Relaxed structures from a DFT study of SiH3(NiPr2) adsorbed on Si(100)-(2×1), with one NH2 and one H on each dimer, and every NH2 on the same side of the row

They can include metastable forms and reference structures, such as a clean host or a free molecule. Learned potentials proposed many of the starting structures, and made any amorphous part.

A slab (C6H45N5Si57), relaxed in r2SCAN+rVV10 with the first 32 atoms held:
113
Lattice="10.8715 0 0 0 10.8715 0 0 0 32" pbc="T T F"
H 0.806 0.806 5.006
H 6.239 0.804 5
H 1.912 1.912 5.006
H 7.35 1.914 5
H 3.524 3.524 5.006
H 8.957 3.522 5
H 4.63 4.63 5.006
H 10.068 4.632 5
H 0.804 6.239 5
H 6.242 6.242 5.006
H 7.348 7.348 5.006
H 1.914 7.35 5
H 3.522 8.957 5
H 8.959 8.959 5.006
H 4.632 10.068 5
H 10.066 10.066 5.006
Si 0 0 5.928
Si 5.436 0 5.928
Si 2.718 2.718 5.928
Si 8.154 2.718 5.928
Si 0 5.436 5.928
Si 5.436 5.436 5.928
Si 2.718 8.154 5.928
Si 8.154 8.154 5.928
Si 4.077 1.359 7.287
Si 9.513 1.359 7.287
Si 1.359 4.077 7.287
Si 6.795 4.077 7.287
Si 4.077 6.795 7.287
Si 9.513 6.795 7.287
Si 1.359 9.513 7.287
Si 6.795 9.513 7.287
Si 8.134 0.023 8.645
Si 5.459 2.696 8.643
Si 10.849 2.739 8.645
Si 8.179 5.412 8.642
Si 2.694 5.461 8.644
Si 0.022 8.132 8.645
Si 5.41 8.178 8.641
Si 2.737 10.852 8.645
Si 1.358 1.36 9.927
Si 4.076 4.079 9.916
Si 6.794 6.794 9.909
Si 9.517 9.515 9.925
Si 6.799 1.362 10.081
Si 9.516 4.077 10.083
Si 1.356 6.794 10.085
Si 4.071 9.512 10.079
Si 2.718 2.726 11.239
Si 5.445 5.431 11.229
Si 8.151 8.149 11.227
Si 0.01 10.866 11.254
Si 8.167 2.713 11.484
Si 0.006 5.427 11.487
Si 2.719 8.148 11.484
Si 5.441 10.866 11.467
Si 9.611 1.298 12.741
Si 4.013 1.429 12.706
Si 1.454 4.018 12.748
Si 6.73 4.148 12.722
Si 4.173 6.729 12.714
Si 9.433 6.864 12.713
Si 6.88 9.45 12.713
Si 1.292 9.573 12.75
Si 2.233 0.508 13.937
Si 4.936 3.215 13.927
Si 7.638 5.951 13.937
Si 10.337 8.658 13.932
Si 0.536 2.232 13.987
Si 3.265 4.956 13.97
Si 5.948 7.681 13.961
Si 8.656 10.395 13.964
H 2.676 0.158 15.324
H 5.315 2.833 15.326
H 8.014 5.571 15.338
H 10.651 8.232 15.329
N 8.292 0.012 15.601
N 0.242 2.72 15.633
N 3.02 5.472 15.615
N 5.614 8.187 15.599
H 7.856 0.92 15.698
H 2.617 6.392 15.745
H 5.045 9.02 15.693
H 10.618 3.592 15.767
H 7.766 10.208 16.146
H 10.726 2.015 16.249
H 2.57 4.816 16.24
H 5.239 7.47 16.209
H 2.056 8.42 16.432
H 0.567 6.105 16.625
H 0.632 10.38 16.708
H 8.452 8.047 16.944
H 9.751 6.036 17.115
Si 1.28 9.244 17.406
C 10.774 5.937 17.476
H 0.054 4.914 17.83
C 8.406 8.242 18.017
H 9.649 9.959 17.959
N 0.026 8.331 18.138
H 7.502 8.82 18.219
H 2.299 9.806 18.345
H 2.366 6.845 18.408
H 8.297 7.284 18.532
C 9.639 9.004 18.496
C 0.199 6.945 18.589
C 1.592 6.714 19.17
H 10.352 6.774 19.397
H 1.686 5.695 19.55
H 1.795 7.41 19.985
C 9.555 9.311 19.992
H 8.643 9.867 20.221
H 10.412 9.906 20.311
H 9.538 8.394 20.586

A slab (C6H45N5Si57), relaxed in r2SCAN+rVV10 with the first 32 atoms held:
113
Lattice="10.8715 0 0 0 10.8715 0 0 0 32" pbc="T T F"
H 0.806 0.806 5.006
H 6.239 0.804 5
H 1.912 1.912 5.006
H 7.35 1.914 5
H 3.524 3.524 5.006
H 8.957 3.522 5
H 4.63 4.63 5.006
H 10.068 4.632 5
H 0.804 6.239 5
H 6.242 6.242 5.006
H 7.348 7.348 5.006
H 1.914 7.35 5
H 3.522 8.957 5
H 8.959 8.959 5.006
H 4.632 10.068 5
H 10.066 10.066 5.006
Si 0 0 5.928
Si 5.436 0 5.928
Si 2.718 2.718 5.928
Si 8.154 2.718 5.928
Si 0 5.436 5.928
Si 5.436 5.436 5.928
Si 2.718 8.154 5.928
Si 8.154 8.154 5.928
Si 4.077 1.359 7.287
Si 9.513 1.359 7.287
Si 1.359 4.077 7.287
Si 6.795 4.077 7.287
Si 4.077 6.795 7.287
Si 9.513 6.795 7.287
Si 1.359 9.513 7.287
Si 6.795 9.513 7.287
Si 8.131 0.025 8.644
Si 5.459 2.698 8.643
Si 10.847 2.741 8.644
Si 8.172 5.415 8.644
Si 2.695 5.46 8.644
Si 0.024 8.133 8.643
Si 5.412 8.177 8.645
Si 2.741 10.845 8.642
Si 1.358 1.354 9.914
Si 4.081 4.081 9.92
Si 6.79 6.794 9.924
Si 9.514 9.516 9.919
Si 6.794 1.362 10.081
Si 9.508 4.079 10.081
Si 1.361 6.799 10.081
Si 4.074 9.509 10.086
Si 2.727 2.706 11.222
Si 8.161 8.15 11.233
Si 0.006 10.868 11.24
Si 5.429 5.442 11.251
Si 8.153 2.718 11.485
Si 0.003 5.436 11.473
Si 2.725 8.142 11.493
Si 5.441 10.866 11.477
Si 9.596 1.292 12.725
Si 4.003 1.421 12.721
Si 1.443 3.999 12.692
Si 6.722 4.156 12.732
Si 9.444 6.867 12.725
Si 6.886 9.447 12.716
Si 1.292 9.583 12.729
Si 4.154 6.72 12.762
Si 2.197 0.52 13.934
Si 4.925 3.219 13.934
Si 7.652 5.949 13.947
Si 10.361 8.665 13.941
Si 0.489 2.257 13.958
Si 3.194 4.916 13.98
Si 5.961 7.679 13.97
Si 8.666 10.391 13.967
H 2.583 0.137 15.332
H 5.329 2.819 15.321
H 8.051 5.572 15.337
H 10.736 8.285 15.341
N 10.859 2.844 15.506
N 8.335 0.035 15.602
N 2.627 5.209 15.596
N 5.67 8.236 15.606
H 7.842 0.916 15.687
H 5.117 9.083 15.675
H 2.046 6.021 15.759
H 0.622 3.48 15.974
H 10.44 2.192 16.155
H 7.88 10.219 16.191
H 5.291 7.553 16.251
H 3.195 5.008 16.413
H 5.397 5.245 16.517
H 3.468 2.638 16.72
C 5.901 5.177 17.483
H 6.723 5.896 17.49
H 6.343 4.181 17.552
C 3.18 2.347 17.73
H 3.388 1.281 17.849
H 2.101 2.486 17.828
H 2.146 6.641 18.303
H 4.58 6.489 18.513
H 5.003 2.971 18.636
N 3.733 4.61 18.579
C 4.942 5.459 18.637
H 1.112 4.479 18.72
C 3.935 3.157 18.778
Si 2.253 5.364 19.054
C 5.675 5.392 19.977
H 6.502 6.105 19.993
H 6.095 4.398 20.145
C 3.559 2.692 20.186
H 3.797 1.634 20.316
H 2.485 2.806 20.355
H 2.15 5.703 20.505
H 5.004 5.626 20.806
H 4.085 3.261 20.953

A slab (C6H45N5Si57), relaxed in r2SCAN+rVV10 with the first 32 atoms held:
113
Lattice="10.8715 0 0 0 10.8715 0 0 0 32" pbc="T T F"
H 0.806 0.806 5.006
H 6.239 0.804 5
H 1.912 1.912 5.006
H 7.35 1.914 5
H 3.524 3.524 5.006
H 8.957 3.522 5
H 4.63 4.63 5.006
H 10.068 4.632 5
H 0.804 6.239 5
H 6.242 6.242 5.006
H 7.348 7.348 5.006
H 1.914 7.35 5
H 3.522 8.957 5
H 8.959 8.959 5.006
H 4.632 10.068 5
H 10.066 10.066 5.006
Si 0 0 5.928
Si 5.436 0 5.928
Si 2.718 2.718 5.928
Si 8.154 2.718 5.928
Si 0 5.436 5.928
Si 5.436 5.436 5.928
Si 2.718 8.154 5.928
Si 8.154 8.154 5.928
Si 4.077 1.359 7.287
Si 9.513 1.359 7.287
Si 1.359 4.077 7.287
Si 6.795 4.077 7.287
Si 4.077 6.795 7.287
Si 9.513 6.795 7.287
Si 1.359 9.513 7.287
Si 6.795 9.513 7.287
Si 8.131 0.025 8.644
Si 5.46 2.697 8.643
Si 10.847 2.741 8.644
Si 8.174 5.412 8.644
Si 2.697 5.46 8.644
Si 0.025 8.133 8.643
Si 5.412 8.175 8.645
Si 2.74 10.846 8.643
Si 1.355 1.354 9.916
Si 4.081 4.08 9.92
Si 6.791 6.79 9.923
Si 9.515 9.516 9.917
Si 6.795 1.362 10.083
Si 9.508 4.075 10.083
Si 1.362 6.797 10.082
Si 4.074 9.508 10.084
Si 0 -0.001 11.245
Si 2.723 2.708 11.221
Si 8.162 8.148 11.226
Si 5.437 5.432 11.253
Si 8.156 2.714 11.49
Si 0.005 5.431 11.472
Si 2.725 8.145 11.492
Si 5.44 10.865 11.474
Si 9.601 1.296 12.742
Si 4.007 1.429 12.713
Si 1.452 4.006 12.701
Si 6.723 4.146 12.743
Si 9.445 6.864 12.716
Si 6.888 9.444 12.709
Si 1.288 9.582 12.732
Si 4.167 6.726 12.753
Si 2.213 0.511 13.937
Si 4.919 3.215 13.945
Si 7.654 5.95 13.942
Si 10.357 8.658 13.939
Si 0.53 2.244 13.966
Si 3.212 4.945 13.975
Si 5.964 7.684 13.976
Si 8.663 10.383 13.966
H 2.598 0.141 15.338
H 5.311 2.762 15.317
H 8.082 5.574 15.325
H 10.731 8.274 15.339
N 0.251 2.778 15.607
N 2.772 5.43 15.595
N 5.658 8.257 15.597
N 8.307 10.857 15.607
H 7.831 0.873 15.713
H 10.534 3.597 15.702
H 2.368 6.354 15.683
H 5.175 9.144 15.661
H 2.194 4.766 16.098
H 5.623 5.295 16.128
H 10.784 2.071 16.249
H 5.225 7.597 16.233
H 7.832 10.159 16.168
H 8.164 3.46 16.678
H 4.221 3.877 17.5
Si 5.186 4.999 17.528
H 8.614 2.014 17.605
H 8.447 6.16 17.593
C 8.283 3.052 17.686
H 6.21 2.6 17.877
H 7.072 7.188 17.989
H 4.571 6.245 18.057
H 9.078 3.612 18.186
C 7.872 6.579 18.421
C 6.965 3.146 18.458
N 6.469 4.522 18.57
H 8.521 7.246 18.993
C 7.308 5.474 19.312
H 7.356 1.412 19.698
H 8.158 4.907 19.704
C 7.063 2.457 19.819
H 5.698 6.641 20.179
H 6.101 2.491 20.332
H 7.809 2.933 20.458
C 6.559 6.055 20.51
H 7.208 6.71 21.095
H 6.194 5.256 21.157

A slab (C6H45N5Si57), relaxed in r2SCAN+rVV10 with the first 32 atoms held:
113
Lattice="10.8715 0 0 0 10.8715 0 0 0 32" pbc="T T F"
H 0.806 0.806 5.006
H 6.239 0.804 5
H 1.912 1.912 5.006
H 7.35 1.914 5
H 3.524 3.524 5.006
H 8.957 3.522 5
H 4.63 4.63 5.006
H 10.068 4.632 5
H 0.804 6.239 5
H 6.242 6.242 5.006
H 7.348 7.348 5.006
H 1.914 7.35 5
H 3.522 8.957 5
H 8.959 8.959 5.006
H 4.632 10.068 5
H 10.066 10.066 5.006
Si 0 0 5.928
Si 5.436 0 5.928
Si 2.718 2.718 5.928
Si 8.154 2.718 5.928
Si 0 5.436 5.928
Si 5.436 5.436 5.928
Si 2.718 8.154 5.928
Si 8.154 8.154 5.928
Si 4.077 1.359 7.287
Si 9.513 1.359 7.287
Si 1.359 4.077 7.287
Si 6.795 4.077 7.287
Si 4.077 6.795 7.287
Si 9.513 6.795 7.287
Si 1.359 9.513 7.287
Si 6.795 9.513 7.287
Si 8.133 0.024 8.645
Si 5.459 2.697 8.643
Si 10.848 2.74 8.645
Si 8.176 5.412 8.641
Si 2.695 5.461 8.644
Si 0.023 8.132 8.644
Si 5.41 8.178 8.643
Si 2.739 10.849 8.642
Si 1.358 1.356 9.921
Si 4.079 4.081 9.918
Si 6.792 6.793 9.912
Si 9.518 9.515 9.922
Si 6.798 1.363 10.081
Si 9.511 4.078 10.081
Si 1.358 6.797 10.084
Si 4.071 9.513 10.081
Si 2.72 2.718 11.23
Si 5.442 5.434 11.238
Si 8.154 8.148 11.225
Si 0.01 10.865 11.249
Si 8.162 2.715 11.485
Si 0.003 5.431 11.48
Si 2.72 8.149 11.487
Si 5.44 10.867 11.47
Si 9.609 1.297 12.734
Si 4.013 1.433 12.71
Si 1.449 4.012 12.723
Si 6.727 4.149 12.73
Si 4.171 6.733 12.728
Si 9.438 6.869 12.716
Si 6.882 9.446 12.708
Si 1.289 9.576 12.748
Si 2.227 0.512 13.934
Si 4.926 3.225 13.935
Si 7.646 5.951 13.941
Si 10.341 8.662 13.944
Si 0.534 2.233 13.975
Si 3.238 4.955 13.959
Si 5.957 7.682 13.969
Si 8.647 10.402 13.961
H 2.652 0.176 15.331
H 5.299 2.842 15.334
H 8.032 5.575 15.341
H 10.698 8.222 15.327
N 8.238 0.063 15.569
H 7.883 1.007 15.644
N 0.257 2.717 15.628
N 2.901 5.456 15.594
N 5.651 8.198 15.61
H 2.459 6.362 15.687
H 5.057 9.014 15.706
H 10.575 3.553 15.769
H 7.646 10.311 16.105
H 2.395 4.784 16.159
H 5.306 7.48 16.236
H 10.798 1.992 16.255
H 2.295 8.583 16.35
H 0.027 5.837 16.847
H 0.586 10.259 16.831
H 9.236 9.299 17.292
H 8.97 7.554 17.364
Si 1.514 9.262 17.423
H 2.117 6.702 17.844
C 0.274 5.634 17.892
H 0.748 4.652 17.958
C 9.068 8.458 17.968
H 2.505 10.026 18.243
N 0.629 8.061 18.267
C 1.198 6.722 18.441
H 10.211 5.588 18.457
H 8.124 8.627 18.493
C 10.229 8.342 18.952
H 10.513 10.477 19.222
H 10.031 7.492 19.612
C 10.331 9.586 19.831
C 1.607 6.434 19.886
H 2.101 5.462 19.957
H 2.295 7.199 20.248
H 9.401 9.751 20.378
H 0.276 9.491 20.548
H 0.741 6.41 20.551
